Relaxed structures: I4/mmm Ca4As2O(001) on F-43m InP(110)

6 cells of Ca4As2O(001) on 5 of InP(110), with [2-10] along [1-11]; the film is strained by +2.7% and −3.2% in the plane and +0.4% along its normal. The learned potential PET-MAD placed the film on the substrate, for up to three pairs of terminations. DFT then relaxed up to 6 Å on each side of the interface, with the rest of the substrate held and the rest of the film rigid, and the same atoms of each slab alone.

The interface (36 As, 72 Ca, 55 In, 18 O and 55 P atoms), relaxed in r2SCAN+rVV10:
236
Lattice="-8.3241 5.886 0 -4.162 -11.772 0 0 0 57.6" pbc="T T F"
P -6.245 -7.537 6.83
P -10.407 -1.651 6.83
P -6.245 -1.651 6.83
P -2.083 -1.651 6.83
P -6.245 4.235 6.83
In -8.327 -6.304 7.491
In -4.165 -6.304 7.491
In -8.327 -0.418 7.491
In -4.165 -0.418 7.491
In -8.327 5.468 7.491
In -6.24 -8.842 9.051
In -10.403 -2.956 9.051
In -6.24 -2.956 9.051
In -2.079 -2.956 9.051
In -6.24 2.93 9.051
P -4.16 -10.306 9.151
P -8.322 -4.42 9.151
P -4.16 -4.42 9.151
P -8.322 1.466 9.151
P -4.16 1.466 9.151
P -6.242 -7.389 11.184
In -8.322 -5.907 11.244
In -4.16 -5.907 11.244
P -10.404 -1.503 11.184
P -6.242 -1.503 11.184
P -2.08 -1.503 11.184
In -8.322 -0.021 11.244
In -4.16 -0.021 11.244
P -6.242 4.383 11.184
In -8.322 5.865 11.244
P -4.162 -10.3 13.291
In -6.243 -8.829 13.291
P -8.324 -4.414 13.291
P -4.162 -4.415 13.291
In -10.405 -2.943 13.291
In -6.243 -2.943 13.291
In -2.081 -2.943 13.291
P -8.324 1.471 13.291
P -4.162 1.471 13.291
In -6.243 2.943 13.291
P -6.243 -7.357 15.372
In -8.324 -5.886 15.372
In -4.162 -5.886 15.372
P -10.405 -1.472 15.372
P -6.243 -1.472 15.372
P -2.081 -1.472 15.372
In -8.324 0 15.372
In -4.162 0 15.372
In 0 0 15.372
P -6.243 4.414 15.372
P -4.162 -10.3 17.453
In -6.243 -8.829 17.453
P -8.324 -4.414 17.453
P -4.162 -4.415 17.453
In -10.405 -2.943 17.453
In -6.243 -2.943 17.453
In -2.081 -2.943 17.453
P -8.324 1.471 17.453
P -4.162 1.471 17.453
In -6.243 2.943 17.453
P -6.243 -7.357 19.534
In -8.324 -5.886 19.534
In -4.162 -5.886 19.534
P -10.405 -1.472 19.534
P -6.243 -1.472 19.534
P -2.081 -1.472 19.534
In -8.324 0 19.534
In -4.162 0 19.534
In 0 0 19.534
P -6.243 4.414 19.534
P -4.162 -10.3 21.615
In -6.243 -8.829 21.615
P -8.324 -4.414 21.615
P -4.162 -4.415 21.615
In -10.405 -2.943 21.615
In -6.243 -2.943 21.615
In -2.081 -2.943 21.615
P -8.324 1.471 21.615
P -4.162 1.471 21.615
In -6.243 2.943 21.615
In -8.343 -5.932 23.595
P -10.426 -1.362 23.603
P -6.224 -7.317 23.655
P -6.231 -1.475 23.677
P -2.107 -1.509 23.695
In -8.294 0.017 23.728
In -4.167 -0.002 23.712
P -6.245 4.349 23.738
In -8.332 5.83 23.692
In -4.181 -5.768 23.826
In -6.358 -8.891 25.63
P -8.278 -4.268 25.556
In -10.443 -2.907 25.575
P -4.194 -10.219 25.677
In -2.012 -2.937 25.811
In -6.154 -2.836 25.82
P -4.181 1.347 25.879
P -8.321 1.409 25.871
In -6.244 2.877 25.877
P -4.169 -4.441 26.108
In -8.361 -6.23 27.008
P -10.459 -1.687 27.728
In -12.331 -5.647 27.82
P -6.554 -7.698 27.86
P -10.409 -7.292 27.878
P -1.753 -1.554 27.884
P -6.266 -1.429 27.935
In -3.947 -0.35 27.886
In -4.372 -6.454 27.997
In -8.593 -0.015 28.007
Ca -4.946 -3.395 29.611
Ca -8.119 3.657 29.98
Ca -6.535 -9.643 30.231
Ca -8.485 -6.069 30.327
Ca -10.402 -2.159 30.394
Ca -6.285 -0.012 30.456
As -11.772 -4.969 30.568
As -9.195 0.885 30.608
As -5.117 -6.667 30.737
As -3.476 -0.89 30.814
As -7.513 -3.058 30.922
As -5.271 2.867 30.933
Ca -1.206 -0.037 32.74
O -6.353 -9.803 32.841
O -8.473 -5.942 32.825
Ca -3.197 -5.852 32.814
Ca -2.236 -2.945 32.779
Ca -4.301 -8.824 32.86
Ca -10.581 -6.91 32.882
Ca -6.315 -4.935 32.862
O -10.533 -2.003 32.872
Ca -8.424 -1.036 32.923
Ca -7.398 1.938 32.937
Ca -7.466 -7.895 32.988
Ca -9.44 -3.962 32.983
Ca -5.343 -2.023 32.959
O -6.377 -0.042 33.016
Ca -4.293 0.954 32.989
O -8.482 3.887 32.967
O -4.249 -3.937 33.173
As -5.33 -6.897 34.983
As -11.573 -4.935 34.983
As -7.411 -2.973 34.983
As -3.249 -1.011 34.983
As -9.492 0.951 34.983
As -5.33 2.913 34.983
Ca -6.371 -9.84 35.514
Ca -8.452 -5.916 35.514
Ca -4.29 -3.954 35.514
Ca -10.533 -1.992 35.514
Ca -6.371 -0.03 35.514
Ca -8.452 3.894 35.514
Ca -5.33 -6.897 37.934
Ca -11.573 -4.935 37.934
Ca -7.411 -2.973 37.934
Ca -3.249 -1.011 37.934
Ca -9.492 0.951 37.934
Ca -5.33 2.913 37.934
As -6.371 -9.84 38.467
As -8.452 -5.916 38.467
As -4.29 -3.954 38.467
As -10.533 -1.992 38.467
As -6.371 -0.03 38.467
As -8.452 3.894 38.467
Ca -4.29 -8.858 40.578
Ca -7.411 -7.878 40.579
Ca -10.533 -6.896 40.578
O -5.33 -6.896 40.576
Ca -3.249 -5.915 40.579
O -11.573 -4.934 40.576
Ca -6.371 -4.934 40.578
Ca -9.492 -3.953 40.579
O -7.411 -2.972 40.576
Ca -2.209 -2.972 40.578
Ca -5.33 -1.991 40.579
Ca -8.452 -1.01 40.578
O -3.249 -1.01 40.576
Ca -1.168 -0.029 40.579
O -9.492 0.952 40.576
Ca -4.29 0.952 40.578
Ca -7.411 1.933 40.579
O -5.33 2.914 40.576
As -6.37 -9.84 42.69
As -8.451 -5.916 42.69
As -4.289 -3.954 42.69
As -10.532 -1.992 42.69
As -6.37 -0.03 42.69
As -8.451 3.894 42.69
Ca -5.33 -6.897 43.22
Ca -11.573 -4.935 43.22
Ca -7.411 -2.973 43.22
Ca -3.249 -1.011 43.22
Ca -9.492 0.951 43.22
Ca -5.33 2.913 43.22
Ca -6.371 -9.84 45.641
Ca -8.452 -5.916 45.641
Ca -4.29 -3.954 45.641
Ca -10.533 -1.992 45.641
Ca -6.371 -0.03 45.641
Ca -8.452 3.894 45.641
As -5.331 -6.897 46.173
As -11.574 -4.935 46.173
As -7.412 -2.973 46.173
As -3.25 -1.011 46.173
As -9.493 0.951 46.173
As -5.331 2.913 46.173
O -6.371 -9.841 48.322
Ca -4.292 -8.86 48.284
Ca -7.415 -7.879 48.268
Ca -10.535 -6.898 48.284
O -8.452 -5.917 48.322
Ca -3.252 -5.917 48.268
Ca -6.373 -4.936 48.284
Ca -9.496 -3.955 48.268
O -4.29 -3.955 48.322
Ca -2.211 -2.974 48.284
O -10.533 -1.993 48.322
Ca -5.334 -1.993 48.268
Ca -8.454 -1.012 48.284
O -6.371 -0.031 48.322
Ca -1.171 -0.031 48.268
Ca -4.292 0.95 48.284
Ca -7.415 1.931 48.268
O -8.452 3.893 48.322
As -5.331 -6.9 50.394
As -11.574 -4.938 50.394
As -7.412 -2.976 50.394
As -3.25 -1.014 50.394
As -9.493 0.948 50.394
As -5.331 2.91 50.394
Ca -6.37 -9.838 50.8
Ca -8.452 -5.914 50.8
Ca -4.29 -3.952 50.8
Ca -10.533 -1.99 50.8
Ca -6.37 -0.028 50.8
Ca -8.452 3.896 50.8

The strained slab of I4/mmm Ca4As2O(001) alone (36 As, 72 Ca and 18 O atoms), relaxed in r2SCAN+rVV10:
126
Lattice="-8.3241 5.886 0 -4.162 -11.772 0 0 0 33.6" pbc="T T F"
Ca -6.38 -9.845 6.573
Ca -8.463 -5.92 6.572
Ca -4.294 -3.961 6.572
Ca -10.536 -1.997 6.572
Ca -6.382 -0.033 6.573
Ca -8.459 3.891 6.572
As -5.334 -6.908 6.979
As -11.575 -4.943 6.979
As -7.417 -2.983 6.98
As -3.254 -1.021 6.98
As -9.496 0.943 6.979
As -5.333 2.901 6.98
O -6.375 -9.848 9.04
O -8.456 -5.923 9.037
O -4.294 -3.961 9.036
O -10.538 -2.001 9.042
O -6.376 -0.038 9.043
O -8.457 3.886 9.036
Ca -4.295 -8.866 9.085
Ca -7.415 -7.884 9.106
Ca -10.537 -6.904 9.085
Ca -3.256 -5.925 9.107
Ca -6.376 -4.943 9.084
Ca -9.496 -3.96 9.108
Ca -2.214 -2.981 9.086
Ca -5.338 -2 9.105
Ca -8.456 -1.018 9.09
Ca -1.173 -0.037 9.105
Ca -4.293 0.943 9.089
Ca -7.414 1.925 9.106
As -5.334 -6.904 11.211
As -11.578 -4.942 11.211
As -7.415 -2.98 11.211
As -3.253 -1.018 11.211
As -9.496 0.944 11.211
As -5.334 2.906 11.211
Ca -6.375 -9.847 11.742
Ca -8.457 -5.923 11.742
Ca -4.295 -3.961 11.742
Ca -10.537 -1.999 11.742
Ca -6.375 -0.037 11.742
Ca -8.457 3.887 11.742
Ca -5.335 -6.903 14.162
Ca -11.578 -4.941 14.162
Ca -7.416 -2.979 14.162
Ca -3.254 -1.017 14.162
Ca -9.497 0.945 14.162
Ca -5.335 2.907 14.162
As -6.376 -9.847 14.695
As -8.457 -5.923 14.695
As -4.295 -3.961 14.695
As -10.538 -1.999 14.695
As -6.376 -0.037 14.695
As -8.457 3.887 14.695
Ca -4.295 -8.865 16.806
Ca -7.416 -7.884 16.807
Ca -10.538 -6.903 16.806
O -5.335 -6.903 16.804
Ca -3.254 -5.922 16.807
O -11.578 -4.941 16.804
Ca -6.376 -4.941 16.806
Ca -9.497 -3.96 16.807
O -7.416 -2.979 16.804
Ca -2.214 -2.979 16.806
Ca -5.335 -1.998 16.807
Ca -8.457 -1.017 16.806
O -3.254 -1.017 16.804
Ca -1.173 -0.036 16.807
O -9.497 0.945 16.804
Ca -4.295 0.945 16.806
Ca -7.416 1.926 16.807
O -5.335 2.907 16.804
As -6.375 -9.847 18.918
As -8.456 -5.923 18.918
As -4.294 -3.961 18.918
As -10.537 -1.999 18.918
As -6.375 -0.037 18.918
As -8.456 3.887 18.918
Ca -5.335 -6.904 19.448
Ca -11.578 -4.942 19.448
Ca -7.416 -2.98 19.448
Ca -3.254 -1.018 19.448
Ca -9.497 0.944 19.448
Ca -5.335 2.906 19.448
Ca -6.375 -9.846 21.869
Ca -8.456 -5.922 21.869
Ca -4.295 -3.96 21.869
Ca -10.538 -1.998 21.869
Ca -6.375 -0.036 21.869
Ca -8.457 3.888 21.869
As -5.335 -6.904 22.402
As -11.578 -4.942 22.402
As -7.416 -2.98 22.402
As -3.254 -1.018 22.402
As -9.497 0.945 22.402
As -5.335 2.906 22.402
Ca -4.296 -8.867 24.512
Ca -7.419 -7.886 24.496
Ca -10.539 -6.905 24.512
Ca -3.257 -5.924 24.496
Ca -6.378 -4.943 24.512
Ca -9.5 -3.962 24.496
Ca -2.216 -2.981 24.512
Ca -5.338 -2 24.496
Ca -8.459 -1.019 24.512
Ca -1.176 -0.038 24.496
Ca -4.296 0.943 24.512
Ca -7.419 1.924 24.496
O -6.376 -9.848 24.551
O -8.457 -5.924 24.551
O -4.295 -3.962 24.551
O -10.538 -2 24.551
O -6.376 -0.038 24.551
O -8.457 3.886 24.551
As -5.336 -6.907 26.623
As -11.579 -4.945 26.623
As -7.417 -2.983 26.623
As -3.255 -1.021 26.623
As -9.498 0.941 26.623
As -5.336 2.903 26.623
Ca -6.375 -9.844 27.028
Ca -8.456 -5.92 27.028
Ca -4.294 -3.958 27.028
Ca -10.537 -1.996 27.028
Ca -6.375 -0.034 27.028
Ca -8.456 3.89 27.028
